Relaxed structures from a DFT study of these cases:
- an O vacancy near the interface of amorphous SiO2 on amorphous InGaZnO4
- an O vacancy with added 2 F near the interface of amorphous SiO2 on amorphous InGaZnO4

They can include metastable forms and reference structures, such as a clean host or a free molecule. Learned potentials proposed many of the starting structures, and made any amorphous part.

A periodic cell (F2Ga20In20O149Si35Zn20, charge +3, net moment 1 μB), relaxed in r2SCAN:
246
Lattice="11 0 0 0 11 0 0 0 26.3236" pbc="T T T"
O 7.633 9.944 0.15
Si 9.322 10.069 0.089
O 4.728 10.248 0.159
O 6.733 1.869 0.415
O 9.746 0.531 0.546
O 1.56 7.441 0.531
Zn 8.829 2.139 0.627
O 4.658 3.72 0.608
Zn 0.436 5.777 0.621
Ga 6.296 0.127 0.737
O 2.167 2.459 0.763
O 2.07 10.359 0.829
In 5.402 5.778 0.914
O 9.516 5.994 1.014
O 6.579 7.497 1.184
O 9.999 9.014 1.153
In 8.579 7.583 1.839
Ga 0.994 8.717 1.878
Zn 3.031 3.837 1.971
In 1.922 0.956 2.215
O 9.082 3.161 2.238
O 1.089 4.692 2.213
O 6.107 10.767 2.516
Zn 4.654 9.354 2.649
O 4.32 5.383 2.686
O 2.782 8.432 2.849
Ga 10.745 3.554 2.886
O 0.07 7.446 3.062
O 6.044 2.808 3.191
O 0.793 10.221 3.15
O 3.54 10.904 3.334
O 0.513 1.977 3.407
Zn 7.88 2.363 3.483
O 3.204 2.532 3.494
Zn 3.753 6.978 3.744
O 8.201 8.483 3.69
Ga 5.543 4.471 3.785
O 7.007 5.589 3.947
Zn 0.894 5.875 3.888
Zn 7.413 10.213 3.9
In 5.058 1.172 4.012
O 8.602 0.733 4.246
Ga 2.298 9.79 4.181
O 5.214 8.218 4.261
O 10.404 4.473 4.51
In 10.692 0.51 4.679
In 10.014 8.107 4.724
Zn 6.874 7.364 4.908
O 2.515 6.132 4.976
Ga 2.61 2.183 5.202
In 8.405 4.815 5.301
O 6.175 10.857 5.306
O 1.838 0.525 5.448
O 4.787 4.544 5.472
O 7.302 3.023 5.605
O 2.821 8.956 5.733
O 10.885 9.671 5.688
O 8.669 6.85 5.84
O 4.319 1.863 5.991
O 0.255 6.869 6.04
Zn 5.046 9.285 5.995
O 10.128 1.757 6.332
Zn 10.88 3.548 6.272
Ga 3.194 4.948 6.334
In 7.933 1.123 6.391
O 1.889 3.498 6.356
Ga 1.946 7.468 6.459
Ga 5.663 3.396 6.7
O 6.265 7.944 6.945
O 8.45 10.23 7.04
O 9.42 4.606 7.216
Ga 9.99 6.435 7.295
In 2.135 10.441 7.265
Zn 10.268 9.635 7.531
O 2.766 6.228 7.584
O 6.22 1.74 7.725
O 6.606 4.791 7.662
O 4.298 10.157 7.661
Ga 4.553 0.988 7.766
O 4.046 3.839 7.898
Ga 7.554 8.872 7.894
O 1.48 8.556 8.065
Zn 10.409 1.56 8.319
Zn 5.756 6.503 8.349
O 9.281 8.005 8.269
O 2.793 1.286 8.375
Ga 2.363 3.088 8.421
O 0.426 10.937 8.379
O 8.548 2.089 8.585
Ga 7.975 3.92 8.587
O 0.537 3.202 8.839
O 10.895 6.147 9.033
In 1.9 7.024 9.414
O 6.989 9.91 9.394
F 7.306 7.281 9.455
O 4.516 7.607 9.455
Ga 6.894 1.323 9.593
Zn 4.902 3.972 9.733
Ga 9.134 6.806 9.833
In 4.819 9.628 9.818
O 5.042 0.766 9.866
O 8.808 4.944 9.926
O 6.684 3.203 10.001
Ga 10.596 4.313 10.004
Zn 0.887 9.907 10.058
O 3.126 3.244 10.269
O 5.625 5.643 10.365
O 10.209 10.738 10.58
O 2.828 10.188 10.695
In 3.064 1.232 10.801
O 2.908 6.071 10.871
In 8.423 9.78 10.947
O 1.202 8.291 11.122
O 7.769 0.947 11.238
Ga 4.523 6.777 11.343
O 9.843 2.948 11.37
O 0.447 5.12 11.418
O 9.229 7.729 11.383
Zn 2.331 4.397 11.562
Ga 10.412 1.199 11.686
In 7.787 3.11 11.827
O 1.197 1.652 11.863
O 4.703 8.57 12.003
In 0.136 7.063 12.419
O 5.678 2.737 12.571
F 7.29 4.936 12.745
In 2.632 9.097 12.695
O 7.453 9.489 12.749
O 3.537 1.109 12.902
Zn 0.02 4.088 13.018
O 4.348 5.812 13.112
O 9.8 0.176 13.197
Zn 7.78 0.444 13.307
Si 4.975 1.543 13.486
O 2.124 4.422 13.492
O 2.05 7.135 13.532
Zn 8.409 7.942 13.5
Ga 5.688 9.242 13.53
O 5.859 0.21 13.642
O 10.093 5.713 13.683
O 10.267 8.546 13.683
O 1.224 10.372 13.751
In 1.678 1.545 13.934
O 8.157 2.313 13.868
In 5.657 4.405 14.023
Si 2.896 5.8 13.957
Si 10.646 10.059 14.071
O 10.802 2.627 14.202
O 6.563 7.782 14.373
O 3.984 9.329 14.473
O 4.822 2.58 14.741
Si 9.338 2.654 14.954
Si 9.668 5.606 15.25
O 9.026 4.149 15.486
O 3.346 5.713 15.508
O 8.568 6.788 15.499
O 6.319 5.368 15.605
O 10.209 10.257 15.608
Si 6.918 6.833 15.668
O 2.336 2.042 15.77
Si 3.942 9.732 16.08
O 9.417 1.668 16.213
O 10.972 5.76 16.165
O 5.261 10.633 16.293
O 2.629 10.571 16.499
O 7.762 10.738 16.593
Si 9.33 0.114 16.662
O 4.361 3.797 17.025
Si 3.501 5.155 17.039
Si 2.443 1.091 17.083
O 6.502 7.522 17.053
O 4.057 8.471 17.059
Si 6.378 0.217 17.297
O 6.21 1.831 17.355
O 2.008 4.911 17.619
Si 0.512 5.533 17.671
Si 5.111 7.568 17.899
O 1.117 1.204 17.983
O 3.703 1.502 18.015
Si 4.903 2.598 17.955
O 4.346 6.153 17.996
O 9.901 10.841 18.133
O 0.56 7.008 18.323
O 10.512 4.571 18.507
O 6.256 10.64 18.799
Si 10.903 0.802 18.972
O 10.006 2.098 19.336
O 5.578 8.157 19.333
O 5.306 3.171 19.41
O 2.556 8.1 19.704
Si 10.292 3.611 19.796
Si 1.092 7.403 19.785
Si 5.729 9.661 19.966
O 0.466 0.062 20.28
O 3.092 4.115 20.416
O 0.081 8.452 20.485
O 4.224 10.004 20.466
O 0.632 3.53 20.684
Si 4.667 3.924 20.678
O 1.228 6.061 20.669
O 9.085 4.164 20.751
O 5.257 5.42 20.898
Si 3.25 8.826 20.988
Si 1.733 4.601 21.119
Si 0.554 9.794 21.276
O 6.644 9.77 21.287
O 2.064 9.541 21.822
O 4.014 7.675 21.854
O 4.917 3.062 22.022
Si 5 6.426 22.137
Si 8.792 3.974 22.327
O 6.466 6.978 22.507
O 7.498 3.054 22.572
O 10.637 10.043 22.559
O 1.919 4.651 22.719
O 5.968 0.855 22.84
Si 6.618 10.374 22.812
O 8.897 8.072 22.887
Si 6.049 2.447 22.991
O 10.127 3.403 23.043
O 8.533 5.414 23.122
O 8.175 10.606 23.217
Si 7.858 6.91 23.275
O 4.372 5.541 23.378
Si 9.374 9.554 23.392
Si 2.921 5.012 23.916
O 5.902 9.405 23.872
O 5.734 2.865 24.534
Si 10.577 3.393 24.6
O 2.328 6.292 24.737
O 2.972 3.659 24.831
O 0.743 2.31 24.854
O 7.596 6.971 24.893
O 9.778 9.531 24.96
O 2.836 9.04 25.089
O 2.994 0.874 25.175
O 10.89 4.891 25.209
O 9.152 3.125 25.379
Si 2.255 2.326 25.458
In 8.701 5.25 25.609
In 6.125 8.441 25.627
Si 2.743 7.523 25.699
Si 3.142 10.418 25.922
Si 5.946 3.184 26.096
O 4.298 7.227 26.173
O 6.882 4.527 26.315

A periodic cell (F2Ga20In20O149Si35Zn20, charge +4), relaxed in r2SCAN:
246
Lattice="11 0 0 0 11 0 0 0 26.3236" pbc="T T T"
O 6.874 4.513 0.01
Si 9.299 10.056 0.115
O 4.717 10.234 0.142
O 7.611 9.921 0.168
O 6.718 1.854 0.416
O 1.548 7.442 0.52
O 9.723 0.519 0.558
Zn 8.815 2.131 0.627
O 4.642 3.706 0.599
Zn 0.42 5.778 0.623
Ga 6.281 0.116 0.736
O 2.162 2.449 0.754
O 2.056 10.342 0.82
In 5.374 5.767 0.889
O 9.494 6.003 1.009
O 6.514 7.508 1.201
O 9.978 9.005 1.187
In 8.517 7.576 1.817
Ga 0.974 8.724 1.843
Zn 3.029 3.823 1.962
In 1.929 0.949 2.203
O 9.072 3.151 2.239
O 1.085 4.678 2.198
O 6.107 10.733 2.517
Zn 4.676 9.326 2.636
O 4.333 5.364 2.681
O 2.853 8.418 2.831
Ga 10.742 3.539 2.872
O 0.136 7.441 3.056
O 0.812 10.194 3.146
O 6.057 2.787 3.186
O 3.553 10.895 3.312
O 0.504 1.956 3.386
Zn 7.895 2.355 3.507
O 3.201 2.513 3.479
Zn 3.78 6.953 3.742
O 8.202 8.469 3.682
Ga 5.566 4.457 3.771
Zn 0.913 5.849 3.878
Zn 7.423 10.196 3.902
In 5.069 1.154 4.009
O 7.026 5.58 3.952
Ga 2.326 9.77 4.156
O 8.611 0.715 4.262
O 5.243 8.187 4.294
O 10.413 4.455 4.499
In 10.71 0.496 4.669
In 10.033 8.101 4.683
Zn 6.893 7.34 4.944
O 2.535 6.111 4.958
Ga 2.63 2.17 5.198
In 8.42 4.805 5.315
O 6.183 10.822 5.299
O 1.844 0.513 5.434
O 4.817 4.521 5.459
O 7.333 3.002 5.593
O 2.836 8.946 5.71
O 10.866 9.666 5.688
O 8.678 6.853 5.818
O 4.337 1.846 5.971
O 0.267 6.862 5.995
Zn 5.036 9.256 6.009
O 10.16 1.741 6.34
O 1.919 3.495 6.34
Zn 10.913 3.54 6.25
Ga 3.233 4.935 6.321
In 7.95 1.102 6.397
Ga 1.961 7.45 6.423
Ga 5.694 3.399 6.71
O 6.233 7.894 7.012
O 8.447 10.203 7.049
O 9.48 4.611 7.208
Ga 10.019 6.446 7.271
In 2.132 10.439 7.256
O 2.825 6.239 7.549
Zn 10.271 9.607 7.532
O 6.663 4.797 7.63
O 4.308 10.152 7.64
Ga 4.555 0.984 7.747
O 6.242 1.701 7.703
O 4.091 3.818 7.89
Ga 7.526 8.87 7.919
O 1.464 8.56 8.005
O 9.248 7.972 8.248
O 2.787 1.269 8.329
Zn 10.438 1.56 8.325
Ga 2.407 3.073 8.402
O 0.409 10.914 8.418
Zn 5.691 6.488 8.483
O 8.583 2.07 8.558
Ga 7.993 3.908 8.592
O 0.571 3.209 8.806
O 10.994 6.217 8.972
In 2.078 7.121 9.382
O 7.002 9.956 9.409
F 7.261 7.355 9.537
O 4.362 7.686 9.467
Ga 6.904 1.247 9.562
O 5.024 0.779 9.846
Zn 4.934 3.892 9.801
Ga 10.703 4.501 9.791
Ga 9.104 6.846 9.815
In 4.793 9.655 9.841
O 6.742 3.152 9.937
O 8.876 4.984 9.864
Zn 0.898 9.927 10.11
O 3.125 3.237 10.244
O 5.569 5.6 10.3
O 2.811 10.235 10.723
O 10.264 10.777 10.663
In 3.082 1.261 10.874
O 2.883 6.032 10.893
In 8.461 9.784 10.982
O 1.26 8.288 11.108
O 7.758 0.882 11.229
O 9.308 7.787 11.328
O 9.736 2.904 11.423
O 0.407 5.102 11.395
Ga 4.544 6.716 11.353
Zn 2.252 4.347 11.547
Ga 10.478 1.228 11.796
In 7.68 3.018 11.844
O 1.217 1.84 11.899
O 4.713 8.549 12.004
O 5.65 2.699 12.45
In 0.145 7.083 12.41
In 2.638 9.102 12.738
Zn 10.586 4.069 12.793
F 7.322 4.849 12.808
O 7.508 9.495 12.814
O 3.521 1.17 12.956
O 4.389 5.786 13.121
O 9.804 0.196 13.254
Zn 7.794 0.41 13.391
Si 4.999 1.587 13.495
O 2.235 4.303 13.492
O 2.055 7.05 13.496
Ga 5.676 9.249 13.525
O 5.851 0.203 13.57
O 10.055 5.739 13.668
Zn 8.451 8.041 13.725
O 10.302 8.571 13.694
O 1.253 10.392 13.679
O 8.112 2.263 13.947
Si 2.932 5.743 13.945
In 1.825 2.075 13.951
In 5.653 4.305 14.063
Si 10.722 10.09 14.09
O 10.742 2.747 14.156
O 6.558 7.818 14.403
O 3.991 9.317 14.481
O 4.853 2.527 14.791
Si 9.323 2.669 14.985
Si 9.649 5.606 15.245
O 8.97 4.167 15.493
O 3.325 5.696 15.509
O 8.549 6.803 15.499
O 6.292 5.376 15.599
O 10.263 10.258 15.631
Si 6.884 6.831 15.679
O 2.075 2.153 15.926
Si 3.952 9.784 16.072
O 9.513 1.689 16.235
O 10.949 5.765 16.159
O 5.297 10.652 16.256
O 2.646 10.651 16.437
O 7.795 10.791 16.538
Si 9.374 0.129 16.664
Si 3.48 5.169 17.049
Si 2.396 1.119 17.117
O 4.373 3.837 17.06
O 6.474 7.53 17.058
O 4.051 8.547 17.088
Si 6.407 0.239 17.267
O 6.23 1.848 17.363
O 1.985 4.92 17.624
Si 0.492 5.547 17.668
Si 4.913 2.61 17.948
Si 5.084 7.6 17.905
O 3.706 1.524 17.984
O 4.295 6.201 17.992
O 1.156 1.108 18.138
O 9.88 10.84 18.155
O 0.551 7.025 18.319
O 10.481 4.594 18.5
O 6.292 10.625 18.759
Si 10.856 0.791 19.035
O 9.976 2.117 19.323
O 5.578 8.162 19.342
O 5.314 3.155 19.418
O 2.56 8.129 19.687
Si 10.265 3.631 19.787
Si 1.104 7.411 19.776
Si 5.748 9.675 19.942
O 0.327 0.078 20.391
O 3.08 4.069 20.411
O 4.245 10.028 20.445
O 0.097 8.444 20.505
O 1.27 6.062 20.643
O 0.608 3.541 20.667
Si 4.658 3.91 20.675
O 9.069 4.184 20.755
O 5.219 5.42 20.884
Si 3.262 8.854 20.966
Si 1.729 4.59 21.102
Si 0.546 9.779 21.319
O 6.663 9.786 21.267
O 4.01 7.699 21.84
O 2.085 9.586 21.799
O 4.917 3.062 22.028
Si 4.973 6.43 22.122
Si 8.784 3.975 22.329
O 6.444 6.966 22.5
O 7.499 3.042 22.569
O 1.898 4.64 22.705
O 10.684 9.956 22.65
O 5.98 0.852 22.845
Si 6.643 10.381 22.792
O 8.871 8.048 22.905
Si 6.051 2.446 22.99
O 10.122 3.405 23.041
O 8.507 5.4 23.15
O 8.202 10.596 23.205
Si 7.823 6.894 23.287
O 4.342 5.552 23.365
Si 9.371 9.513 23.424
Si 2.897 5.006 23.901
O 5.93 9.401 23.851
O 5.736 2.864 24.533
Si 10.568 3.384 24.596
O 2.293 6.281 24.726
O 2.959 3.654 24.82
O 0.732 2.301 24.851
O 7.548 6.957 24.905
O 9.738 9.484 24.998
O 2.822 9.033 25.07
O 2.983 0.864 25.169
O 10.873 4.881 25.217
Si 2.247 2.319 25.448
O 9.143 3.117 25.379
In 8.685 5.24 25.604
In 6.092 8.437 25.62
Si 2.722 7.514 25.677
Si 3.127 10.407 25.907
Si 5.938 3.172 26.097
O 4.278 7.212 26.14

A periodic cell (F2Ga20In20O149Si35Zn20), relaxed in r2SCAN:
246
Lattice="11 0 0 0 11 0 0 0 26.3236" pbc="T T T"
O 6.892 4.502 0.004
O 4.789 10.262 0.046
Si 9.333 10.011 0.13
O 7.638 9.909 0.174
O 9.786 0.484 0.446
O 6.742 1.834 0.373
O 1.551 7.436 0.532
Zn 8.862 2.084 0.598
O 4.655 3.692 0.566
Ga 6.313 0.108 0.748
O 2.174 2.465 0.745
Zn 0.446 5.728 0.652
O 2.161 10.41 0.82
In 5.393 5.749 0.898
O 9.531 5.964 1.004
O 6.604 7.44 1.176
O 9.989 8.97 1.218
In 8.6 7.505 1.894
Zn 3.007 3.822 2.003
Ga 0.958 8.624 1.953
In 1.957 0.947 2.224
O 9.076 3.104 2.204
O 1.075 4.656 2.24
O 6.12 10.69 2.504
O 4.34 5.324 2.668
Zn 4.69 9.28 2.737
Ga 10.705 3.508 2.897
O 2.772 8.37 2.858
O 6.05 2.726 3.105
O 0.031 7.368 3.096
O 0.822 10.177 3.126
O 3.58 10.852 3.338
O 0.513 1.935 3.395
Zn 7.924 2.318 3.51
O 3.193 2.476 3.473
Ga 5.598 4.39 3.734
Zn 3.745 6.905 3.75
O 8.188 8.39 3.726
Zn 7.442 10.143 3.894
In 5.106 1.114 4.02
O 7.049 5.503 3.985
Zn 0.824 5.79 3.994
O 8.655 0.622 4.219
Ga 2.317 9.764 4.18
O 5.221 8.111 4.273
O 10.343 4.406 4.52
In 10.717 0.444 4.667
In 9.992 8.04 4.785
Zn 6.872 7.279 4.938
O 2.529 6.032 4.972
Ga 2.626 2.147 5.203
O 6.198 10.768 5.298
O 1.855 0.479 5.423
O 4.828 4.41 5.406
O 7.353 2.812 5.462
In 8.292 4.737 5.522
O 2.867 8.916 5.703
O 10.924 9.604 5.681
O 8.677 6.798 5.92
O 4.333 1.799 5.954
O 0.301 6.783 6.006
Zn 5.031 9.257 6.009
Zn 10.9 3.457 6.215
O 10.187 1.657 6.346
O 1.918 3.488 6.346
Ga 3.304 4.892 6.336
In 7.998 0.983 6.388
Ga 2.018 7.4 6.418
Ga 5.714 3.256 6.639
O 6.168 7.907 7.046
O 8.504 10.045 7.006
O 9.571 4.52 7.263
Ga 10.076 6.368 7.348
In 2.112 10.393 7.26
O 6.846 4.585 7.368
O 3.2 6.351 7.49
Zn 10.324 9.471 7.558
O 6.229 1.62 7.661
O 4.256 10.153 7.675
Ga 4.511 0.974 7.777
O 4.091 3.773 7.852
O 1.403 8.474 7.913
Ga 7.489 8.839 7.938
O 2.737 1.264 8.291
Zn 10.453 1.49 8.374
Ga 2.382 3.054 8.422
Zn 5.166 6.736 8.355
O 9.182 7.809 8.386
O 0.412 10.822 8.427
O 8.568 1.966 8.532
Ga 8.013 3.808 8.566
O 0.285 6.047 8.793
O 0.559 3.124 8.904
O 6.988 10.101 9.336
In 2.021 7.179 9.429
Ga 6.891 1.252 9.522
O 4.095 7.907 9.56
Ga 10.727 4.551 9.748
F 7.036 7.643 9.694
Zn 4.927 3.993 9.75
O 8.867 5.019 9.793
O 4.969 0.862 9.852
O 6.717 3.173 9.874
Ga 8.678 6.829 9.944
In 4.742 9.773 9.91
O 5.522 5.744 10.081
O 3.118 3.284 10.239
Zn 0.88 10.044 10.207
O 10.225 10.907 10.687
O 2.839 6.051 10.913
In 8.426 9.918 10.938
O 2.778 10.348 10.854
In 3.085 1.362 10.996
O 1.19 8.343 11.114
O 7.642 0.924 11.245
Ga 4.508 6.757 11.24
O 9.642 2.938 11.421
O 0.326 5.153 11.401
O 9.173 7.754 11.404
Zn 2.179 4.384 11.535
In 7.588 3.013 11.809
Ga 10.45 1.318 11.861
O 1.19 1.939 11.961
O 4.705 8.587 12.016
O 5.581 2.755 12.448
In 0.141 7.101 12.407
F 7.313 4.894 12.749
In 2.634 9.124 12.741
O 7.455 9.551 12.722
Zn 10.412 4.146 12.77
O 3.481 1.287 13.077
O 4.406 5.841 13.101
O 9.792 0.246 13.301
Zn 7.753 0.463 13.362
Zn 8.42 7.984 13.413
O 2.245 4.366 13.496
O 2.046 7.095 13.516
Ga 5.697 9.281 13.499
O 5.808 0.254 13.596
Si 4.995 1.665 13.562
O 9.952 5.822 13.694
O 10.254 8.589 13.669
O 1.236 10.36 13.687
Si 2.959 5.798 13.917
In 1.79 2.239 14.015
O 8.075 2.325 13.96
O 10.697 2.829 14.144
In 5.666 4.353 14.058
Si 10.7 10.095 14.077
O 6.651 7.837 14.341
O 4.022 9.317 14.501
O 4.944 2.582 14.87
Si 9.293 2.711 14.981
Si 9.618 5.65 15.285
O 8.962 4.198 15.545
O 3.337 5.745 15.496
O 6.291 5.459 15.586
O 10.28 10.252 15.64
O 8.57 6.825 15.676
Si 6.922 6.902 15.662
O 1.97 2.248 15.996
O 10.979 5.761 16.139
Si 3.953 9.839 16.061
O 9.512 1.704 16.218
O 5.315 10.671 16.285
O 2.662 10.743 16.376
Si 9.394 0.145 16.645
O 7.814 10.803 16.57
Si 3.51 5.221 17.027
O 6.422 7.658 16.99
Si 2.391 1.185 17.105
O 4.397 3.895 17.079
O 3.987 8.637 17.133
Si 6.427 0.267 17.275
O 6.264 1.877 17.368
O 2.021 4.968 17.63
Si 0.518 5.561 17.643
Si 4.932 2.638 17.917
Si 5.065 7.679 17.871
O 3.728 1.561 17.959
O 4.306 6.268 17.972
O 9.908 10.855 18.142
O 1.23 1.059 18.219
O 0.551 7.04 18.308
O 10.521 4.603 18.497
O 6.308 10.675 18.783
Si 10.889 0.775 19.042
O 10.019 2.116 19.318
O 5.587 8.201 19.321
O 5.343 3.156 19.404
O 2.57 8.164 19.667
Si 10.299 3.629 19.771
Si 1.132 7.416 19.755
Si 5.77 9.701 19.945
O 0.268 0.051 20.428
O 3.1 4.01 20.432
O 0.118 8.415 20.522
O 4.268 10.049 20.464
O 1.341 6.059 20.597
O 0.63 3.554 20.67
Si 4.686 3.885 20.667
O 9.094 4.17 20.735
O 5.207 5.41 20.864
Si 3.281 8.868 20.953
Si 1.762 4.59 21.097
Si 0.549 9.757 21.339
O 6.694 9.791 21.263
O 4.022 7.695 21.811
O 2.101 9.591 21.788
O 4.976 3.034 22.011
Si 4.983 6.426 22.102
Si 8.82 3.952 22.314
O 6.466 6.938 22.448
O 7.551 2.992 22.539
O 1.915 4.691 22.696
O 10.728 9.883 22.7
Si 6.687 10.345 22.808
O 6.024 0.822 22.876
O 8.879 8.013 22.872
Si 6.099 2.42 22.991
O 10.167 3.41 23.021
O 8.515 5.376 23.102
O 8.253 10.566 23.198
O 4.358 5.554 23.348
Si 7.83 6.862 23.266
Si 9.39 9.456 23.448
O 5.995 9.332 23.837
Si 2.907 5.039 23.907
O 5.775 2.882 24.511
Si 10.585 3.392 24.596
O 2.335 6.33 24.717
O 0.756 2.305 24.829
O 2.964 3.68 24.805
O 7.553 6.909 24.873
O 9.724 9.358 25.017
O 3.025 0.9 25.129
O 2.841 9.055 25.084
O 10.919 4.876 25.21
O 9.146 3.111 25.333
Si 2.264 2.336 25.447
In 8.712 5.216 25.625
Si 2.74 7.544 25.712
In 6.15 8.435 25.651
Si 3.185 10.448 25.897
Si 5.963 3.161 26.091
O 4.293 7.232 26.181

A periodic cell (F2Ga20In20O149Si35Zn20, charge +1, net moment 1 μB), relaxed in r2SCAN:
246
Lattice="11 0 0 0 11 0 0 0 26.3236" pbc="T T T"
O 6.897 4.565 0.002
Si 9.329 10.108 0.101
O 7.636 10.008 0.196
O 4.732 10.318 0.178
O 9.794 0.577 0.427
O 6.734 1.928 0.419
O 1.589 7.504 0.547
Zn 8.869 2.172 0.579
O 4.657 3.79 0.589
Zn 0.489 5.822 0.584
O 2.146 2.543 0.741
Ga 6.299 0.191 0.757
O 2.056 10.434 0.814
In 5.469 5.831 0.962
O 9.591 6.05 1.037
O 6.74 7.48 1.182
O 10.032 9.079 1.172
Zn 3.051 3.94 1.947
Ga 0.939 8.813 1.892
In 8.722 7.61 1.986
In 1.895 1.049 2.187
O 9.167 3.225 2.17
O 1.127 4.807 2.22
O 6.106 10.875 2.537
O 4.373 5.468 2.715
Zn 4.616 9.473 2.674
Ga 10.763 3.687 2.9
O 2.661 8.536 2.873
O 10.924 7.581 3.123
O 0.74 10.379 3.137
O 6.101 2.962 3.224
O 3.505 0.002 3.299
Zn 7.929 2.507 3.408
O 3.258 2.623 3.407
O 0.61 2.155 3.49
Zn 3.673 7.067 3.707
O 8.193 8.611 3.765
In 5.042 1.309 3.936
Ga 5.615 4.613 3.857
Zn 0.819 6.021 3.891
O 7.101 5.707 4.001
Zn 7.387 10.349 3.996
O 8.588 0.896 4.248
O 5.161 8.279 4.177
Ga 2.237 9.935 4.191
O 10.372 4.636 4.504
In 10.682 0.668 4.684
O 2.437 6.24 4.939
Zn 6.842 7.481 4.88
In 9.978 8.275 4.881
Ga 2.546 2.332 5.083
O 6.033 10.987 5.303
O 1.878 0.646 5.429
O 4.847 4.753 5.53
In 8.441 4.998 5.475
O 7.285 3.225 5.731
O 2.781 9.075 5.717
O 10.959 9.854 5.735
O 4.312 2.086 5.879
Zn 4.956 9.331 5.912
O 8.641 7.037 6.027
O 1.92 3.655 6.234
O 0.218 7.068 6.16
O 10.168 1.959 6.295
Zn 10.942 3.762 6.296
Ga 3.184 5.073 6.282
In 7.953 1.314 6.383
Ga 1.932 7.607 6.493
O 8.405 10.316 6.718
Ga 5.635 3.555 6.791
O 6.225 8.027 6.87
O 9.524 4.786 7.338
In 2.071 10.556 7.272
Ga 4.556 0.988 7.393
O 3.018 6.458 7.462
Zn 10.172 9.925 7.543
Ga 9.991 6.723 7.553
O 4.296 10.195 7.612
O 6.151 1.763 7.746
Ga 7.581 8.984 7.673
O 6.614 4.859 7.834
O 4.058 3.993 7.964
Zn 5.72 6.625 8.243
O 1.628 8.685 8.182
O 2.917 1.321 8.281
Zn 10.477 1.748 8.28
O 0.402 0.086 8.445
O 9.278 8.347 8.363
O 8.541 2.027 8.475
Ga 2.507 3.099 8.521
O 0.659 3.31 8.749
Ga 7.961 3.825 8.659
O 0.294 6.287 8.871
O 7.033 9.957 9.222
In 2.304 7.055 9.404
Ga 6.844 1.173 9.542
F 7.329 7.264 9.527
O 4.55 7.588 9.498
Ga 10.771 4.714 9.603
In 4.815 9.604 9.729
Zn 4.982 4.061 9.926
O 8.919 4.797 9.912
O 6.709 3.074 10.02
Zn 0.935 9.664 9.952
O 5.129 0.615 10.147
O 3.221 3.101 10.33
In 8.5 9.104 10.566
O 3.231 5.726 10.7
O 2.812 10.071 10.67
O 10.225 10.243 10.677
In 3.125 1.098 10.849
O 6.027 5.543 10.878
Ga 7.834 5.927 10.918
O 1.324 8.033 11.123
O 7.857 0.81 11.167
O 0.466 4.873 11.312
O 9.639 2.469 11.408
Ga 4.667 6.638 11.436
Zn 2.355 4.266 11.606
O 8.997 7.203 11.581
Ga 10.422 0.794 11.652
O 1.161 1.443 11.815
In 7.578 2.812 11.973
O 4.671 8.431 12.027
In 0.138 6.833 12.335
O 7.447 9.31 12.428
F 7.939 4.802 12.521
Zn 10.634 3.748 12.617
O 5.598 2.673 12.665
In 2.635 8.974 12.685
O 3.539 0.97 12.942
Zn 7.864 0.15 13.156
O 4.399 5.758 13.23
O 9.838 10.98 13.277
Zn 8.457 7.908 13.441
Ga 5.714 9.145 13.435
O 5.928 0.062 13.521
O 2.316 4.248 13.523
O 2.032 6.991 13.515
Si 4.992 1.395 13.559
O 10.3 5.425 13.649
O 10.341 8.368 13.611
O 1.268 10.225 13.782
In 1.68 1.484 13.912
O 8.125 2.035 13.945
O 10.768 2.519 14.048
Si 2.911 5.709 13.964
Si 10.71 9.858 14.098
In 5.187 4.049 14.386
O 6.685 7.801 14.371
O 4.041 9.242 14.459
Si 9.373 2.46 14.91
O 4.762 2.137 14.959
Si 9.756 5.39 15.169
O 6.45 5.223 15.317
O 8.657 6.596 15.358
O 9.081 3.957 15.464
O 3.334 5.657 15.548
Si 7.008 6.678 15.534
O 10.233 9.983 15.642
O 1.958 1.915 15.841
Si 4.031 9.675 16.046
O 9.627 1.487 16.166
O 0.008 5.614 16.154
O 5.346 10.577 16.271
O 2.712 10.486 16.484
O 7.831 10.695 16.593
Si 9.422 10.959 16.649
O 4.423 3.808 16.956
O 6.59 7.257 16.979
O 4.2 8.404 17.017
Si 2.403 0.991 17.063
Si 3.505 5.137 17.085
Si 6.445 0.191 17.267
O 6.269 1.805 17.356
O 2.035 4.88 17.699
Si 0.509 5.449 17.667
Si 5.234 7.476 17.843
O 3.711 1.491 17.896
Si 4.917 2.552 17.873
O 4.377 6.116 18.029
O 9.951 10.71 18.146
O 1.241 0.955 18.18
O 0.489 6.94 18.301
O 10.529 4.477 18.505
O 6.326 10.624 18.78
Si 10.914 0.675 19.024
O 10.042 2.01 19.306
O 5.735 8.107 19.255
O 5.258 3.127 19.351
O 2.519 8.041 19.612
Si 1.06 7.342 19.745
Si 10.315 3.516 19.788
Si 5.782 9.612 19.905
O 4.241 9.912 20.312
O 0.316 10.998 20.424
O 3.102 4.075 20.479
O 0.079 8.38 20.502
O 1.222 6.001 20.621
O 0.647 3.468 20.696
Si 4.684 3.86 20.658
O 9.09 4.065 20.715
O 5.309 5.345 20.861
Si 3.261 8.761 20.868
Si 1.724 4.565 21.136
Si 0.564 9.698 21.328
O 6.616 9.755 21.276
O 4.029 7.609 21.723
O 2.119 9.49 21.745
O 4.969 2.988 21.988
Si 5.015 6.379 22.071
Si 8.807 3.944 22.302
O 6.457 6.966 22.458
O 7.537 2.996 22.572
O 1.881 4.709 22.734
O 10.767 9.856 22.701
O 8.883 8.032 22.85
Si 6.682 10.349 22.803
O 6.015 0.821 22.908
Si 6.085 2.421 23.006
O 10.162 3.431 23.018
O 8.518 5.396 23.022
O 8.266 10.587 23.098
Si 7.845 6.869 23.233
O 4.366 5.523 23.313
Si 9.39 9.48 23.407
Si 2.922 5.048 23.91
O 6.032 9.367 23.891
O 5.75 2.903 24.526
Si 10.581 3.459 24.585
O 0.738 2.358 24.834
O 2.982 3.686 24.803
O 2.411 6.339 24.766
O 7.594 6.921 24.848
O 9.671 9.434 24.992
O 2.875 9.086 25.105
O 2.997 0.924 25.17
O 10.925 4.947 25.187
O 9.14 3.205 25.332
Si 2.245 2.372 25.444
In 8.733 5.299 25.677
Si 2.796 7.577 25.742
In 6.241 8.455 25.678
Si 3.153 10.474 25.934
Si 5.95 3.239 26.094
O 4.351 7.299 26.239
